Relaxed structures: Ca2HfPt7P3

One point defect at a time was put into Ca2HfPt7P3: Hf-on-Ca antisite; Pt vacancy (site 4 of 4); Ca interstitial. The perfect cell has 26 atoms. Its lattice was held, and the atoms relaxed.

Ca2HfPt7P3 (I-4m2), relaxed in r2SCAN:
{"group": "I-4m2", "cell": {"a": 4.049, "c": 27.258}, "sites": [["Ca", "4e", 0, 0, 0.168], ["Hf", "2a", 0, 0, 0], ["P", "2d", 0, 0.5, 0.75], ["P", "4e", 0, 0, 0.3763], ["Pt", "2b", 0, 0, 0.5], ["Pt", "4e", 0, 0, 0.2922], ["Pt", "4f", 0, 0.5, 0.0738], ["Pt", "4f", 0, 0.5, 0.5727]]}

Ca2HfPt7P3 (I-4m2), relaxed in PBEsol:
{"group": "I-4m2", "cell": {"a": 4.024, "c": 27.123}, "sites": [["Ca", "4e", 0, 0, 0.1679], ["Hf", "2a", 0, 0, 0], ["P", "2d", 0, 0.5, 0.75], ["P", "4e", 0, 0, 0.376], ["Pt", "2b", 0, 0, 0.5], ["Pt", "4e", 0, 0, 0.2917], ["Pt", "4f", 0, 0.5, 0.0738], ["Pt", "4f", 0, 0.5, 0.5729]]}

A neutral Hf-on-Ca antisite in Ca2HfPt7P3 (I-4m2), 26-atom cell, relaxed in r2SCAN:
26
Lattice="-4.0493 4.0493 0 -4.0493 -4.0493 0 2.0246 2.0246 13.6292" pbc="T T T"
Pt -2.025 -2.025 0.002
Hf -4.049 0 0.013
Pt -2.025 2.025 0.001
Pt -4.05 -2.045 2.042
Pt -6.083 0 2.025
Pt -2.016 0 2.025
Pt -4.049 2.045 2.042
P -2.025 -2.025 3.351
P -2.025 2.025 3.352
Ca -4.049 0 4.551
Hf 0 0 4.758
Pt -2.025 -2.025 5.636
Pt -2.025 2.025 5.638
P -1.978 -0.001 6.779
P -2.071 4.05 6.779
Pt -4.049 0 7.892
Pt 0 0 7.948
Ca -2.025 -2.025 9.05
Ca -2.025 2.025 9.049
P -4.049 0 10.22
P 0 0 10.267
Pt -2.029 0.003 11.637
Pt -4.047 2.02 11.618
Pt -0.002 2.029 11.618
Pt -2.021 4.047 11.637
Hf -2.025 -2.025 13.623

A neutral Hf-on-Ca antisite in Ca2HfPt7P3 (I-4m2), 26-atom cell, relaxed in PBEsol:
26
Lattice="-4.0239 4.0239 0 -4.0239 -4.0239 0 2.0119 2.0119 13.5613" pbc="T T T"
Pt -2.012 -2.012 0.003
Hf -4.024 0 0.013
Pt -2.012 2.012 0.002
Pt -4.024 -2.032 2.036
Pt -6.045 0 2.021
Pt -2.003 0 2.021
Pt -4.024 2.032 2.036
P -2.012 -2.012 3.349
P -2.012 2.012 3.351
Ca -4.024 0 4.531
Hf 0 0 4.687
Pt -2.012 -2.012 5.622
Pt -2.012 2.012 5.625
P -1.975 -0.001 6.747
P -2.049 4.025 6.747
Pt -4.024 0 7.851
Pt 0 0 7.89
Ca -2.012 -2.012 9.006
Ca -2.012 2.012 9.005
P -4.024 0 10.166
P 0 0 10.201
Pt -2.015 0.002 11.575
Pt -4.022 2.008 11.558
Pt -0.002 2.016 11.558
Pt -2.009 4.022 11.575
Hf -2.012 -2.012 13.558

A neutral Pt vacancy (site 4 of 4) in Ca2HfPt7P3 (I-4m2), 26-atom cell, relaxed in r2SCAN:
25
Lattice="-4.0493 4.0493 0 -4.0493 -4.0493 0 2.0246 2.0246 13.6292" pbc="T T T"
Pt -2.024 -2.023 0.033
Pt -2.026 2.023 0.033
Hf -4.049 0.05 0.051
Hf -4.05 3.999 0.051
Pt -4.049 -2.025 2.025
Pt -6.074 0 1.978
Pt -2.025 0 1.979
P -6.071 2.025 3.324
P -2.028 2.024 3.324
Ca -4.05 0.028 4.517
Ca -4.049 4.021 4.517
Pt -2.03 -2.025 5.654
Pt -2.019 2.025 5.654
P -6.074 0 6.777
P -2.025 0 6.779
Pt -4.05 0.028 7.956
Pt -4.048 4.021 7.956
Ca -2.045 -2.024 9.069
Ca -2.004 2.024 9.069
P -4.051 0.007 10.265
P -4.047 4.043 10.265
Pt 0 2.025 11.646
Pt -2.025 0 11.654
Pt -4.049 2.025 11.653
Pt -2.025 4.049 11.68

A neutral Pt vacancy (site 4 of 4) in Ca2HfPt7P3 (I-4m2), 26-atom cell, relaxed in PBEsol:
25
Lattice="-4.0239 4.0239 0 -4.0239 -4.0239 0 2.0119 2.0119 13.5613" pbc="T T T"
Pt -2.015 -2.009 0.033
Pt -2.009 2.009 0.033
Hf -4.023 0.052 0.055
Hf -4.025 3.972 0.055
Pt -4.024 -2.012 2.018
Pt -6.036 0 1.974
Pt -2.012 0 1.976
P -6.012 2.012 3.305
P -2.035 2.012 3.305
Ca -4.024 0.009 4.497
Ca -4.024 4.015 4.497
Pt -6.02 2.012 5.63
Pt -2.027 2.012 5.63
P -6.036 0 6.745
P -2.012 0 6.747
Pt -4.025 0.036 7.904
Pt -4.023 3.988 7.904
Ca -2.038 -2.011 9.027
Ca -1.986 2.011 9.027
P -4.024 0.009 10.207
P -4.024 4.015 10.207
Pt -2.012 0 11.596
Pt -4.024 2.012 11.596
Pt 0 2.012 11.586
Pt -2.012 4.024 11.616

A neutral Ca interstitial in Ca2HfPt7P3 (I-4m2), 26-atom cell, relaxed in r2SCAN (doubtful: the result may have an error that comes from the set-up or the analysis):
27
Lattice="-4.0493 4.0493 0 -4.0493 -4.0493 0 2.0246 2.0246 13.6292" pbc="T T T"
Pt -4.24 -1.951 1.848
Pt -6.253 0.102 1.849
Pt -4.232 2.1 1.817
Pt -2.204 0.048 1.853
P -2.23 2.1 3.148
P -2.372 -1.949 3.347
Ca -0.306 -0.109 4.174
Ca -4.355 0.26 4.175
Pt -2.153 2.101 5.439
Ca -3.497 -1.952 6.116
Pt -4.818 2.103 6.466
P -5.863 -0.041 6.789
P -1.81 0.192 6.786
Pt -3.825 0.113 7.984
Pt -3.826 4.088 7.999
Ca -1.899 2.1 9.065
Ca -1.975 -1.951 9.201
P -4.057 0.072 10.238
P -0.013 0.077 10.254
Pt -2.094 0.077 11.577
Pt -4.122 2.095 11.593
Pt -0.086 2.102 11.578
Pt -2.092 4.121 11.582
Pt -0.131 0.082 13.536
Hf -2.157 2.095 13.539
Hf 1.897 2.103 13.53
Pt -0.123 4.116 13.531

A neutral Ca interstitial in Ca2HfPt7P3 (I-4m2), 26-atom cell, relaxed in PBEsol (doubtful: the result may have an error that comes from the set-up or the analysis):
27
Lattice="-4.0239 4.0239 0 -4.0239 -4.0239 0 2.0119 2.0119 13.5613" pbc="T T T"
Pt -4.203 -1.938 1.849
Pt -6.209 0.101 1.849
Pt -4.207 2.087 1.822
Pt -2.185 0.048 1.851
P -2.209 2.086 3.142
P -2.33 -1.937 3.348
Ca -0.287 -0.095 4.16
Ca -4.31 0.244 4.161
Pt -2.154 2.087 5.421
Ca -3.484 -1.94 6.086
Pt -4.781 2.089 6.409
P -5.836 -0.032 6.742
P -1.81 0.182 6.74
Pt -3.811 0.115 7.938
Pt -3.812 4.059 7.949
Ca -1.889 2.087 9.008
Ca -1.966 -1.938 9.144
P -4.041 0.073 10.181
P -0.022 0.076 10.194
Pt -2.084 0.076 11.519
Pt -4.1 2.083 11.533
Pt -0.088 2.089 11.52
Pt -2.083 4.096 11.522
Pt -0.129 0.081 13.472
Hf -2.142 2.082 13.474
Hf 1.886 2.09 13.466
Pt -0.124 4.092 13.469
